Relaxed structures from a DFT study of interstitial O in a stack of monoclinic HfO2(010) between Mo(110) electrodes

They can include metastable forms and reference structures, such as a clean host or a free molecule. Learned potentials proposed many of the starting structures, and made any amorphous part.

A periodic cell (Hf56Mo75O113), relaxed in r2SCAN:
244
Lattice="10.59 0 0 -1.6816 10.0883 0 0.6864 0.2743 29.7696" pbc="T T T"
Mo 3.68 1.537 -0.001
Mo 1.24 3.543 0.036
Mo 4.611 9.744 0.025
Mo 9.05 0.236 0.13
Mo 6.389 2.258 0.096
Mo 9.164 2.879 0.066
Mo 1.602 6.177 0.109
Mo 4.346 6.995 0.127
Mo 6.967 7.562 0.12
Mo 1.74 8.835 0.081
Mo 6.735 5.027 0.197
Mo 4.98 0.565 2.182
Mo 7.699 1.254 2.208
Mo 2.526 2.581 2.19
Mo 5.223 3.241 2.194
Mo 7.972 3.951 2.214
Mo 0.039 4.597 2.208
Mo 2.778 5.274 2.199
Mo 5.455 5.934 2.23
Mo 8.233 6.657 2.228
Mo 0.329 7.26 2.215
Mo 3.084 7.984 2.2
Mo 5.791 8.652 2.249
Mo 8.505 9.341 2.228
Mo 0.58 9.977 2.217
Mo -0.146 1.904 2.253
Mo 1.055 0.913 4.406
Mo 3.754 1.588 4.403
Mo 6.472 2.255 4.411
Mo 9.187 2.925 4.433
Mo 1.301 3.597 4.414
Mo 4.014 4.278 4.416
Mo 6.727 4.943 4.444
Mo 1.544 6.276 4.401
Mo 4.271 6.959 4.419
Mo 6.988 7.628 4.417
Mo -0.897 8.304 4.445
Mo 1.807 8.974 4.404
Mo 4.528 9.659 4.422
Mo 8.934 0.234 4.455
Mo 9.441 5.609 4.453
Mo 4.986 0.55 6.603
Mo 7.699 1.257 6.606
Mo 2.56 2.602 6.599
Mo 5.241 3.269 6.623
Mo 0.063 4.617 6.634
Mo 2.758 5.275 6.596
Mo 5.504 5.973 6.645
Mo 0.328 7.318 6.63
Mo 3.009 7.952 6.557
Mo 0.59 10.01 6.621
Mo 10.406 1.907 6.657
Mo 7.946 3.947 6.656
Mo 8.172 6.625 6.701
Mo 5.733 8.642 6.668
Mo 8.452 9.318 6.663
Mo 1.153 0.917 8.734
Mo 6.408 2.234 8.703
Mo 4.063 7.016 8.662
Mo 1.824 8.957 8.714
Mo 8.814 0.19 8.825
Mo 9.2 2.856 8.755
Mo 1.428 3.539 8.777
Mo 3.954 4.329 8.83
Mo 9.528 5.598 8.776
Mo -0.909 8.314 8.813
Mo 4.579 9.701 8.801
Mo 3.836 1.662 8.855
Mo 6.512 5.034 8.89
Mo 1.44 6.178 8.945
Mo 7.065 7.63 8.95
O 3.498 8.565 10.281
O 6.83 3.483 10.39
O 9.439 4.209 10.392
O 0.456 9.195 10.37
O 9.05 1.481 10.538
O 6.737 6.274 10.691
O 3.585 1.445 10.847
O 1.477 6.478 10.985
Hf 0.034 2.645 11.305
Hf 5.043 7.416 11.262
Hf 5.234 2.556 11.406
Hf -0.301 7.414 11.389
Hf 2.669 4.927 11.611
Hf 7.916 4.76 11.724
Hf 2.111 9.737 11.729
Hf 7.448 9.91 11.786
O 0.263 0.836 12.283
O 5.535 0.753 12.296
O 4.428 5.862 12.324
O 9.652 5.853 12.438
O 1.348 3.543 12.638
O 6.032 8.536 12.671
O 3.974 3.469 12.819
O 0.734 8.479 12.845
O 8.663 8.477 12.786
O 9.274 3.405 12.866
O 6.602 3.477 12.861
O 3.357 8.429 12.944
O 8.128 0.845 13.231
O 2.883 0.787 13.292
O 7.148 5.88 13.285
O 1.954 5.818 13.405
Hf 0.141 4.859 13.901
Hf 5.387 4.869 13.907
Hf 4.689 9.843 13.876
Hf -0.564 9.862 13.869
Hf 2.747 2.562 14.289
Hf 8.022 2.588 14.327
Hf 7.284 7.618 14.303
Hf 2.004 7.605 14.352
O 6.269 1.521 14.937
O 0.975 1.551 14.884
O 5.417 6.646 14.914
O 0.134 6.605 14.953
O 8.682 9.015 15.327
O 1.506 3.948 15.433
O 4.152 3.969 15.353
O 9.454 3.979 15.364
O 3.39 9.033 15.408
O 6.047 9.011 15.398
O 6.787 3.984 15.462
O 0.727 9.013 15.456
O 8.931 1.55 15.839
O 8.089 6.593 15.848
O 3.619 1.566 15.852
O 2.803 6.597 15.92
Hf 0.106 2.577 16.454
Hf 5.396 2.577 16.467
Hf -0.717 7.629 16.477
Hf 4.581 7.623 16.493
Hf 2.813 4.82 16.911
Hf 8.109 4.832 16.909
Hf 1.996 9.884 16.908
Hf 7.293 9.883 16.89
O 5.428 0.843 17.549
O 10.745 0.819 17.509
O 4.604 5.849 17.528
O 9.878 5.87 17.542
O 1.391 3.439 17.941
O 5.861 8.497 17.933
O 4.042 3.441 18.035
O 6.689 3.437 17.954
O 9.34 3.437 18.014
O 0.565 8.485 17.952
O 3.214 8.49 18.04
O 8.5 8.49 18.016
O 2.787 0.821 18.442
O 8.079 0.825 18.417
O 1.941 5.858 18.443
O 7.234 5.866 18.433
Hf 0.168 4.834 19.057
Hf 5.465 4.833 19.064
Hf -0.667 9.878 19.056
Hf 4.627 9.885 19.06
Hf 2.746 2.577 19.494
Hf 8.047 2.577 19.483
Hf 1.908 7.621 19.491
Hf 7.201 7.618 19.487
O 0.979 1.546 20.107
O 6.283 1.544 20.143
O 0.135 6.588 20.123
O 5.428 6.593 20.108
O 4.177 3.977 20.549
O 9.46 3.971 20.518
O 3.32 9.028 20.518
O 8.62 9.001 20.515
O 1.524 3.968 20.623
O 6.822 3.971 20.62
O 0.674 9.011 20.613
O 5.972 9.012 20.605
O 8.937 1.536 20.994
O 3.618 1.569 21.04
O 2.783 6.574 21.018
O 8.064 6.579 21.028
Hf 0.102 2.584 21.64
Hf 4.537 7.624 21.643
Hf 9.825 7.609 21.64
Hf 5.407 2.602 21.655
Hf 2.826 4.834 22.091
Hf 8.107 4.813 22.09
Hf 1.956 9.882 22.064
Hf 7.259 9.875 22.058
O 10.732 0.8 22.657
O 5.398 0.86 22.715
O 9.877 5.842 22.689
O 4.602 5.864 22.711
O 1.416 3.443 23.129
O 6.704 3.437 23.142
O 0.504 8.507 23.113
O 3.154 8.468 23.105
O 5.807 8.494 23.114
O 9.343 3.411 23.152
O 8.448 8.474 23.187
O 4.052 3.459 23.267
O 8.087 0.825 23.589
O 1.962 5.851 23.644
O 2.802 0.788 23.664
O 7.236 5.869 23.651
Hf 0.151 4.832 24.233
Hf -0.74 9.884 24.216
Hf 4.584 9.922 24.199
Hf 5.471 4.866 24.27
Hf 1.825 7.637 24.616
Hf 8.12 2.539 24.703
Hf 2.744 2.565 24.664
Hf 7.13 7.622 24.665
O 0.965 1.574 25.171
O 0.044 6.617 25.209
O 6.387 1.518 25.422
O 5.364 6.596 25.355
O 3.192 9.082 25.501
O 9.482 3.94 25.603
O 5.855 9.023 25.723
O 8.518 9.031 25.671
O 6.889 3.952 25.781
O 4.222 4.096 25.836
O 0.543 8.953 25.85
O 1.543 3.898 25.92
O 9.078 1.414 26.234
O 3.842 1.672 26.192
O 2.631 6.676 26.24
O 7.975 6.696 26.331
Hf 4.338 7.824 26.771
Hf 0.259 2.492 26.94
Hf 5.539 2.737 26.885
Hf 9.785 7.613 26.865
Hf 1.609 10.102 27.144
Hf 8.252 4.839 27.213
Hf 2.844 4.901 27.215
Hf 7.164 9.757 27.154
O 1.499 0.986 27.605
O 10.055 5.769 27.627
O 9.246 3.23 27.961
O 3.068 8.991 27.951
O 4.17 6.222 28.232
O 5.725 8.531 28.189
O 6.54 4.146 28.333
O 8.666 8.948 28.338
O 6.044 1.404 28.381
Mo 1.808 1.255 29.606
Mo 4.677 4.453 29.63
Mo 10.177 5.964 29.65
Mo -0.174 8.551 29.765

A periodic cell (Hf56Mo75O113), relaxed in r2SCAN:
244
Lattice="10.59 0 0 -1.6816 10.0883 0 0.6864 0.2743 29.7696" pbc="T T T"
Mo 9.13 2.842 0.045
Mo 1.213 3.575 0.023
Mo 3.594 1.606 0.095
Mo 4.221 6.877 0.092
Mo 1.699 8.838 0.094
Mo 9.035 0.219 0.176
Mo 6.693 4.974 0.159
Mo 1.372 6.27 0.172
Mo 5.688 8.618 2.148
Mo 4.919 0.536 2.175
Mo 7.59 1.2 2.16
Mo -0.213 1.882 2.25
Mo 2.443 2.546 2.2
Mo 5.152 3.237 2.194
Mo 7.885 3.906 2.182
Mo -0.053 4.551 2.218
Mo 2.696 5.234 2.204
Mo 5.389 5.915 2.188
Mo 8.139 6.627 2.244
Mo 0.231 7.226 2.236
Mo 3.004 7.951 2.19
Mo 8.422 9.294 2.22
Mo 0.504 9.932 2.211
Mo 8.84 0.201 4.426
Mo 0.972 0.882 4.41
Mo 3.676 1.556 4.403
Mo 6.395 2.229 4.396
Mo 9.095 2.89 4.416
Mo 1.215 3.569 4.43
Mo 3.941 4.242 4.386
Mo 6.648 4.912 4.438
Mo 9.352 5.574 4.441
Mo 1.47 6.243 4.407
Mo 4.204 6.935 4.397
Mo 6.912 7.596 4.401
Mo 1.735 8.944 4.394
Mo 4.45 9.625 4.402
Mo -0.979 8.278 4.455
Mo 4.921 0.516 6.595
Mo 7.633 1.226 6.595
Mo 2.497 2.575 6.593
Mo 5.176 3.237 6.616
Mo 7.878 3.922 6.647
Mo -0.008 4.581 6.633
Mo 2.698 5.252 6.594
Mo 5.434 5.943 6.626
Mo 0.26 7.283 6.625
Mo 2.945 7.919 6.552
Mo 0.522 9.982 6.629
Mo 10.323 1.875 6.652
Mo 8.101 6.593 6.701
Mo 5.668 8.614 6.655
Mo 8.384 9.287 6.656
Mo 1.101 0.879 8.731
Mo 6.346 2.219 8.691
Mo 4.006 6.998 8.67
Mo 1.76 8.93 8.714
Mo 8.742 0.165 8.825
Mo 9.144 2.826 8.76
Mo 1.363 3.504 8.765
Mo 3.9 4.312 8.82
Mo 9.471 5.583 8.775
Mo -0.971 8.282 8.817
Mo 4.521 9.679 8.787
Mo 3.786 1.641 8.865
Mo 6.43 5.007 8.898
Mo 1.388 6.152 8.935
Mo 6.993 7.6 8.931
O 3.454 8.535 10.274
O 6.812 3.462 10.376
O 9.411 4.19 10.383
O 0.403 9.191 10.365
O 9.045 1.46 10.527
O 6.694 6.252 10.685
O 3.555 1.446 10.859
O 1.45 6.455 10.976
Hf 0.016 2.641 11.317
Hf 5.016 7.424 11.272
Hf 5.22 2.548 11.407
Hf -0.314 7.406 11.397
Hf 2.661 4.924 11.61
Hf 7.899 4.756 11.719
Hf 2.105 9.731 11.718
Hf 7.448 9.896 11.785
O 5.531 0.743 12.284
O 0.26 0.832 12.284
O 4.42 5.857 12.326
O 9.643 5.839 12.436
O 1.341 3.543 12.63
O 6.037 8.528 12.67
O 3.969 3.466 12.819
O 0.742 8.473 12.838
O 8.67 8.469 12.783
O 9.267 3.399 12.861
O 6.595 3.474 12.853
O 3.368 8.422 12.932
O 8.131 0.84 13.225
O 2.892 0.78 13.297
O 7.149 5.879 13.281
O 1.957 5.819 13.4
Hf 0.146 4.861 13.903
Hf 5.39 4.87 13.907
Hf 4.697 9.841 13.874
Hf -0.554 9.861 13.871
Hf 2.76 2.555 14.3
Hf 8.031 2.583 14.331
Hf 7.295 7.613 14.309
Hf 2.016 7.604 14.354
O 6.279 1.52 14.931
O 0.988 1.551 14.883
O 0.146 6.608 14.948
O 5.43 6.646 14.916
O 8.697 9.014 15.326
O 1.523 3.949 15.432
O 4.168 3.968 15.356
O 9.47 3.979 15.362
O 3.405 9.031 15.403
O 6.061 9.012 15.398
O 6.805 3.982 15.46
O 0.744 9.013 15.458
O 8.948 1.551 15.838
O 8.108 6.592 15.848
O 3.638 1.566 15.857
O 2.82 6.597 15.919
Hf 0.127 2.584 16.462
Hf 5.418 2.581 16.476
Hf -0.695 7.633 16.485
Hf 4.6 7.627 16.5
Hf 2.838 4.822 16.917
Hf 8.133 4.832 16.913
Hf 2.021 9.883 16.914
Hf 7.316 9.885 16.893
O 5.459 0.841 17.548
O 10.772 0.823 17.509
O 4.631 5.853 17.529
O 9.908 5.872 17.541
O 1.421 3.447 17.943
O 5.889 8.502 17.935
O 4.074 3.446 18.039
O 6.721 3.443 17.952
O 9.371 3.441 18.013
O 0.595 8.491 17.956
O 3.242 8.494 18.043
O 8.529 8.495 18.014
O 2.824 0.827 18.447
O 8.114 0.828 18.422
O 7.266 5.875 18.436
O 1.982 5.865 18.455
Hf 0.204 4.846 19.066
Hf 5.501 4.841 19.071
Hf -0.631 9.89 19.058
Hf 4.662 9.89 19.069
Hf 2.786 2.585 19.507
Hf 8.092 2.583 19.493
Hf 1.946 7.626 19.508
Hf 7.237 7.627 19.494
O 1.022 1.556 20.109
O 6.325 1.556 20.137
O 0.171 6.603 20.125
O 5.462 6.603 20.114
O 9.506 3.984 20.519
O 3.364 9.026 20.527
O 8.665 9.013 20.511
O 1.572 3.981 20.63
O 4.219 3.986 20.557
O 6.87 3.984 20.615
O 0.715 9.021 20.628
O 6.014 9.017 20.616
O 8.992 1.547 20.995
O 3.661 1.578 21.047
O 2.815 6.587 21.048
O 8.108 6.598 21.033
Hf 0.16 2.602 21.651
Hf 5.459 2.609 21.66
Hf -0.716 7.637 21.656
Hf 4.582 7.625 21.666
Hf 2.884 4.844 22.115
Hf 8.154 4.843 22.093
Hf 2.007 9.892 22.08
Hf 7.31 9.884 22.061
O 10.789 0.818 22.673
O 5.465 0.85 22.691
O 4.664 5.862 22.718
O 9.943 5.863 22.689
O 9.405 3.432 23.133
O 1.49 3.469 23.139
O 6.767 3.464 23.12
O 0.556 8.52 23.144
O 3.2 8.482 23.142
O 5.852 8.499 23.137
O 8.497 8.485 23.181
O 4.128 3.465 23.27
O 8.13 0.815 23.578
O 2.899 0.793 23.688
O 2.056 5.874 23.71
O 7.298 5.89 23.677
Hf 0.226 4.872 24.233
Hf -0.693 9.905 24.245
Hf 4.61 9.912 24.21
Hf 5.54 4.864 24.301
Hf 8.183 2.559 24.644
Hf 2.871 2.57 24.694
Hf 1.867 7.665 24.669
Hf 7.176 7.669 24.688
O 1.093 1.605 25.168
O 0.094 6.648 25.237
O 6.42 1.546 25.303
O 5.378 6.637 25.334
O 9.546 3.997 25.573
O 3.231 9.059 25.574
O 8.531 9.071 25.661
O 6.952 3.925 25.768
O 4.308 4.043 25.849
O 5.872 9.053 25.803
O 1.638 3.931 25.914
O 0.582 8.988 25.886
O 9.249 1.482 26.095
O 3.952 1.641 26.242
O 7.995 6.697 26.324
O 2.645 6.747 26.406
Hf 4.441 7.776 26.84
Hf 0.376 2.532 26.903
Hf 9.757 7.682 26.862
Hf 5.718 2.589 26.957
Hf 8.317 4.825 27.154
Hf 2.967 4.919 27.199
Hf 7.023 10.028 27.203
Hf 1.708 10.092 27.194
O 1.595 1.015 27.594
O 10.057 5.828 27.64
O 7.098 1.199 27.854
O 9.358 3.242 27.92
O 4.539 6.025 28.033
O 3.457 9.35 28.053
O 6.695 4.05 28.292
O 5.896 8.357 28.318
O 8.577 9.075 28.324
Mo 1.771 1.25 29.59
Mo 10.019 5.973 29.646
Mo 4.948 9.989 29.571
Mo 4.546 4.479 29.713
Mo -0.336 8.521 29.744
Mo 7.023 2.398 29.764
Mo 7.507 7.859 29.755

A periodic cell (Hf56Mo75O113), relaxed in r2SCAN:
244
Lattice="10.59 0 0 -1.6816 10.0883 0 0.6864 0.2743 29.7696" pbc="T T T"
Mo 3.646 1.6 0.002
Mo 6.507 2.253 0.003
Mo 1.241 3.611 0.035
Mo 6.815 7.631 0.021
Mo 9.158 2.917 0.065
Mo 1.403 6.276 0.101
Mo 1.706 8.955 0.067
Mo 8.987 0.218 0.172
Mo 6.659 5.052 0.16
Mo 4.938 0.606 2.136
Mo 2.725 5.325 2.139
Mo 7.614 1.263 2.195
Mo -0.222 1.94 2.247
Mo 2.443 2.616 2.205
Mo 5.152 3.283 2.162
Mo 7.9 3.979 2.187
Mo -0.051 4.618 2.222
Mo 5.388 5.964 2.187
Mo 8.142 6.696 2.211
Mo 0.244 7.296 2.205
Mo 2.987 8.014 2.172
Mo 5.673 8.657 2.158
Mo 8.425 9.36 2.215
Mo 0.511 10.029 2.217
Mo 8.848 0.251 4.418
Mo 0.978 0.927 4.407
Mo 3.688 1.613 4.384
Mo 6.401 2.284 4.379
Mo 9.101 2.95 4.426
Mo 1.233 3.625 4.398
Mo 3.944 4.298 4.383
Mo 6.649 4.976 4.414
Mo 9.363 5.636 4.435
Mo 1.475 6.295 4.383
Mo 4.202 6.984 4.387
Mo 6.921 7.654 4.39
Mo -0.972 8.325 4.449
Mo 1.753 9.002 4.375
Mo 4.458 9.675 4.401
Mo 2.948 7.964 6.541
Mo 4.927 0.569 6.581
Mo 7.635 1.273 6.591
Mo 10.335 1.927 6.639
Mo 2.504 2.627 6.581
Mo 5.178 3.291 6.601
Mo 7.88 3.966 6.642
Mo -0.001 4.637 6.625
Mo 2.699 5.3 6.579
Mo 5.443 5.995 6.616
Mo 0.273 7.338 6.612
Mo 5.672 8.661 6.644
Mo 0.532 10.033 6.616
Mo 8.105 6.639 6.697
Mo 8.385 9.329 6.651
Mo 1.088 0.925 8.698
Mo 6.346 2.253 8.687
Mo 9.149 2.871 8.746
Mo 4.02 7.036 8.655
Mo 1.767 8.977 8.702
Mo 8.756 0.21 8.814
Mo 1.373 3.559 8.761
Mo 3.912 4.346 8.807
Mo 9.487 5.622 8.767
Mo -0.962 8.329 8.818
Mo 4.525 9.719 8.782
Mo 3.786 1.679 8.859
Mo 6.439 5.045 8.895
Mo 1.401 6.19 8.931
Mo 7.009 7.645 8.935
O 3.466 8.566 10.27
O 6.806 3.49 10.376
O 9.414 4.218 10.377
O 0.442 9.176 10.38
O 9.029 1.481 10.537
O 6.712 6.272 10.684
O 3.565 1.444 10.852
O 1.46 6.471 10.977
Hf 0.013 2.644 11.306
Hf 5.017 7.422 11.264
Hf 5.226 2.544 11.406
Hf -0.316 7.41 11.396
Hf 2.655 4.925 11.608
Hf 7.902 4.755 11.725
Hf 2.101 9.727 11.725
Hf 7.448 9.899 11.777
O 5.533 0.743 12.291
O 0.262 0.832 12.274
O 4.423 5.852 12.319
O 9.646 5.843 12.444
O 1.338 3.539 12.629
O 6.033 8.525 12.667
O 3.968 3.461 12.817
O 8.665 8.47 12.785
O 9.264 3.398 12.857
O 6.598 3.466 12.857
O 3.361 8.418 12.935
O 0.735 8.467 12.85
O 8.133 0.832 13.23
O 2.887 0.776 13.296
O 7.144 5.873 13.282
O 1.957 5.812 13.401
Hf 0.144 4.852 13.904
Hf 5.386 4.86 13.907
Hf 4.695 9.832 13.875
Hf -0.56 9.855 13.87
Hf 2.757 2.549 14.3
Hf 8.03 2.574 14.332
Hf 7.292 7.608 14.31
Hf 2.012 7.596 14.358
O 0.983 1.544 14.884
O 6.279 1.509 14.936
O 5.426 6.635 14.919
O 0.148 6.595 14.957
O 8.694 9.003 15.328
O 1.52 3.939 15.435
O 4.166 3.955 15.357
O 9.467 3.965 15.362
O 3.403 9.018 15.41
O 6.058 8.999 15.403
O 6.8 3.971 15.465
O 0.739 9.005 15.462
O 8.943 1.538 15.844
O 8.104 6.58 15.847
O 3.635 1.553 15.858
O 2.816 6.584 15.925
Hf 0.122 2.569 16.465
Hf 5.414 2.564 16.479
Hf -0.699 7.62 16.487
Hf 4.596 7.61 16.504
Hf 2.833 4.807 16.922
Hf 8.127 4.82 16.916
Hf 2.017 9.87 16.919
Hf 7.312 9.871 16.898
O 10.767 0.808 17.513
O 4.624 5.838 17.539
O 9.901 5.857 17.546
O 5.456 0.825 17.557
O 1.417 3.427 17.947
O 5.881 8.482 17.943
O 4.067 3.428 18.041
O 6.714 3.423 17.959
O 9.363 3.424 18.016
O 0.59 8.473 17.96
O 8.522 8.478 18.017
O 3.236 8.481 18.059
O 8.106 0.805 18.432
O 7.254 5.857 18.438
O 2.817 0.81 18.45
O 1.974 5.848 18.458
Hf 0.199 4.825 19.067
Hf 5.493 4.819 19.078
Hf -0.638 9.868 19.063
Hf 4.654 9.866 19.079
Hf 2.782 2.562 19.514
Hf 8.083 2.562 19.497
Hf 1.94 7.606 19.516
Hf 7.232 7.607 19.5
O 1.016 1.533 20.117
O 0.17 6.579 20.131
O 5.46 6.578 20.135
O 6.319 1.523 20.15
O 9.501 3.956 20.519
O 8.655 8.993 20.514
O 1.565 3.959 20.628
O 4.213 3.952 20.557
O 6.858 3.954 20.623
O 0.711 9 20.629
O 3.364 9 20.56
O 6.006 8.988 20.635
O 8.972 1.524 21.009
O 2.82 6.571 21.049
O 8.105 6.567 21.024
O 3.659 1.539 21.055
Hf 0.149 2.576 21.654
Hf 5.447 2.568 21.669
Hf -0.725 7.615 21.655
Hf 4.58 7.594 21.683
Hf 2.868 4.822 22.115
Hf 8.147 4.814 22.091
Hf 2.004 9.857 22.096
Hf 7.29 9.863 22.078
O 5.458 0.818 22.74
O 10.765 0.794 22.68
O 4.648 5.834 22.734
O 9.918 5.839 22.688
O 1.474 3.443 23.134
O 6.76 3.414 23.132
O 9.392 3.402 23.138
O 0.545 8.491 23.139
O 3.196 8.469 23.232
O 5.831 8.469 23.173
O 8.482 8.453 23.168
O 4.114 3.434 23.253
O 8.102 0.766 23.617
O 1.993 5.876 23.643
O 2.886 0.757 23.687
O 7.299 5.848 23.669
Hf 0.212 4.859 24.223
Hf -0.707 9.872 24.24
Hf 5.543 4.807 24.292
Hf 4.591 9.87 24.27
Hf 2.854 2.537 24.675
Hf 8.177 2.534 24.658
Hf 1.853 7.633 24.703
Hf 7.179 7.627 24.689
O 1.082 1.571 25.164
O 0.09 6.623 25.251
O 5.421 6.562 25.328
O 6.426 1.471 25.378
O 9.538 3.981 25.573
O 8.522 9.044 25.639
O 6.951 3.866 25.79
O 4.333 3.983 25.823
O 3.218 9.038 25.771
O 1.637 3.898 25.899
O 0.572 8.956 25.89
O 5.867 8.958 25.901
O 9.256 1.472 26.094
O 3.887 1.646 26.238
O 2.754 6.542 26.198
O 7.997 6.665 26.31
Hf 4.434 7.619 26.815
Hf 0.361 2.531 26.887
Hf 9.725 7.683 26.874
Hf 5.714 2.541 26.996
Hf 3.004 4.816 27.181
Hf 8.316 4.815 27.163
Hf 6.99 10.039 27.216
Hf 1.606 10.125 27.226
O 1.548 1.021 27.607
O 10.044 5.839 27.65
O 7.25 1.345 27.928
O 9.386 3.26 27.929
O 4.653 5.875 28.006
O 6.699 4.075 28.305
O 8.528 9.076 28.3
O 5.007 0.365 28.381
O 3.084 7.778 28.516
Mo 1.729 1.284 29.638
Mo 10.073 6.027 29.65
Mo 4.983 7.294 29.645
Mo 5.106 10.084 29.618
Mo 4.575 4.501 29.671
Mo -0.28 8.632 29.747
